Relaxed structures from a DFT study of gaseous ScMe3; name: trimethylscandium

They can include metastable forms and fragments. An ion may have rearranged or come apart. Learned potentials proposed many of the starting structures.

The neutral form of ScMe3 (3 C, 9 H and 1 Sc atoms, singlet), relaxed in ωB97X-D3(BJ):
13
pbc="F F F"
Sc 0.029 0.014 -0.082
C 1.787 -1.188 0.427
H 1.522 -2.024 1.104
H 2.588 -0.611 0.926
H 2.243 -1.658 -0.467
C 0.02 2.165 0.328
H 0.417 2.392 1.338
H -0.988 2.617 0.268
H 0.661 2.727 -0.381
C -1.803 -0.973 -0.764
H -2.685 -0.657 -0.175
H -1.752 -2.077 -0.704
H -2.039 -0.725 -1.819

The cation of ScMe3 (3 C, 9 H and 1 Sc atoms, charge +1, doublet), relaxed in ωB97X-D3(BJ):
13
pbc="F F F"
Sc -0.215 -0.664 0.569
C -2.106 0.766 -0.257
H -1.827 0.512 -1.29
H -3.045 0.372 0.151
H -1.645 1.644 0.219
C 1.145 0.673 1.439
H 1.414 1.461 0.71
H 2.079 0.134 1.687
H 0.776 1.164 2.358
C 0.706 -1.416 -1.157
H 0.039 -2.016 -1.803
H 1.566 -2.051 -0.869
H 1.112 -0.58 -1.756

The anion of ScMe3 (3 C, 9 H and 1 Sc atoms, charge -1, doublet), relaxed in ωB97X-D3(BJ):
13
pbc="F F F"
Sc -0.177 -0.647 0.39
C -2.064 0.487 -0.053
H -2.782 -0.099 -0.661
H -2.595 0.791 0.872
H -1.842 1.416 -0.619
C 1.19 0.618 1.643
H 2.139 0.1 1.891
H 0.724 0.918 2.604
H 1.461 1.553 1.11
C 0.845 -1.212 -1.527
H 0.198 -1.829 -2.183
H 1.777 -1.789 -1.358
H 1.125 -0.308 -2.107
